Relaxed structures: I-42d CdGeAs2(110) on I-42d CdSiAs2(110)

1 cell of CdGeAs2(110) on 1 of CdSiAs2(110), with [1-11] along [1-11]; the film is strained by −1.0% and −3.1% in the plane and +1.9% along its normal. The learned potential PET-MAD placed the film on the substrate, for up to three pairs of terminations. DFT then relaxed up to 6 Å on each side of the interface, with the rest of the substrate held and the rest of the film rigid, and the same atoms of each slab alone.

The interface (44 As, 22 Cd, 11 Ge and 11 Si atoms), relaxed in r2SCAN+rVV10:
88
Lattice="6.8707 0 0 -1.8043 6.6295 0 0 0 60.48" pbc="T T F"
As 2.677 6.015 7.555
As -0.189 2.437 8.05
Cd 2.218 3.59 8.449
Si 6.366 0.138 8.506
As -0.794 5.722 9.936
Cd 1.731 6.607 10.024
Si 5.933 3.349 10.093
As 3.702 2.596 10.354
As 0.249 2.643 12.043
Cd 0.019 0.017 12.229
Si 2.505 3.314 12.24
As 2.62 5.673 12.371
As 3.515 2.352 14.135
Si 3.435 0 14.304
Cd -0.902 3.315 14.304
As -0.618 5.935 14.472
As 2.818 5.935 16.221
Si 0 0 16.39
Cd 2.533 3.315 16.39
As 0.08 2.352 16.558
As -0.822 5.667 18.307
Cd 3.435 0 18.476
Si -0.902 3.315 18.476
As 3.72 2.62 18.644
As 0.285 2.62 20.393
Cd 0 0 20.561
Si 2.533 3.315 20.561
As 2.613 5.667 20.73
As 3.515 2.352 22.479
Si 3.435 0 22.647
Cd -0.902 3.315 22.647
As -0.618 5.935 22.816
As 2.819 5.928 24.557
Si 6.868 0.004 24.727
Cd 2.535 3.31 24.731
As 0.081 2.356 24.897
As -0.824 5.667 26.639
Si 5.962 3.315 26.812
Cd 1.623 6.625 26.796
As 3.717 2.61 26.982
As 0.278 2.635 28.733
Cd 0.002 0.024 28.877
Si 2.529 3.327 28.89
As 2.635 5.669 29.026
As 3.48 2.42 30.842
Ge 3.407 0.002 31.002
Cd 5.944 3.3 30.985
As -0.693 5.904 31.137
As 2.741 5.928 33.02
Ge 6.846 0.016 33.144
Cd 2.521 3.326 33.125
As 0.068 2.424 33.259
As -0.839 5.737 35.159
Cd 3.412 0.011 35.282
Ge 5.942 3.329 35.277
As 3.641 2.61 35.401
As 0.209 2.613 37.295
Cd 6.845 0.014 37.421
Ge 2.509 3.328 37.421
As 2.593 5.734 37.546
As 3.494 2.417 39.443
Ge 3.41 0.012 39.567
Cd 5.941 3.329 39.571
As -0.695 5.927 39.695
As 2.742 5.928 41.591
Ge 6.847 0.013 41.717
Cd 2.507 3.329 41.717
As 0.06 2.419 41.843
As -0.843 5.732 43.739
Cd 3.408 0.014 43.867
Ge 5.944 3.327 43.863
As 3.643 2.613 43.991
As 0.209 2.613 45.887
Cd 6.845 0.014 46.013
Ge 2.509 3.328 46.013
As 2.593 5.734 46.139
Ge 3.386 0.007 48.14
As 3.488 2.425 48.064
Cd 5.938 3.344 48.131
As -0.731 5.945 48.289
As 2.726 5.89 50.128
Ge 6.811 0.062 50.333
As 0.08 2.485 50.419
Cd 2.597 3.284 50.445
Cd 3.094 0.308 52.036
Ge 5.459 3.492 52.005
As -1.11 5.846 52.484
As 3.487 2.724 52.938

The strained slab of I-42d CdGeAs2(110) alone (22 As, 11 Cd and 11 Ge atoms), relaxed in r2SCAN+rVV10:
44
Lattice="6.8707 0 0 -1.8043 6.6295 0 0 0 35.84" pbc="T T F"
As 3.354 2.523 6.671
As -0.874 6.167 7.161
Cd 5.57 3.561 7.594
Ge 3.132 0.436 7.651
Cd 2.567 3.217 9.163
As 2.683 5.871 9.222
Ge 6.788 0.03 9.312
As 0.076 2.44 9.509
As -0.878 5.76 11.344
Cd 3.379 0.015 11.509
Ge 5.939 3.352 11.504
As 3.63 2.63 11.567
As 0.204 2.612 13.5
Cd 6.84 0.013 13.626
Ge 2.505 3.327 13.626
As 2.589 5.733 13.751
As 3.49 2.416 15.647
Ge 3.406 0.011 15.772
Cd 5.937 3.328 15.776
As -0.699 5.926 15.899
As 2.738 5.927 17.796
Ge 6.843 0.012 17.922
Cd 2.503 3.328 17.922
As 0.056 2.418 18.047
As -0.847 5.731 19.943
Cd 3.404 0.013 20.072
Ge 5.939 3.326 20.068
As 3.639 2.612 20.196
As 0.204 2.612 22.092
Cd 6.84 0.013 22.218
Ge 2.505 3.327 22.218
As 2.589 5.733 22.343
Ge 3.381 0.006 24.345
As 3.483 2.424 24.268
Cd 5.934 3.343 24.336
As -0.735 5.945 24.494
As 2.722 5.889 26.333
Ge 6.807 0.061 26.538
As 0.076 2.484 26.623
Cd 2.592 3.283 26.65
Cd 3.09 0.307 28.24
Ge 5.455 3.491 28.209
As -1.114 5.845 28.689
As 3.483 2.723 29.142
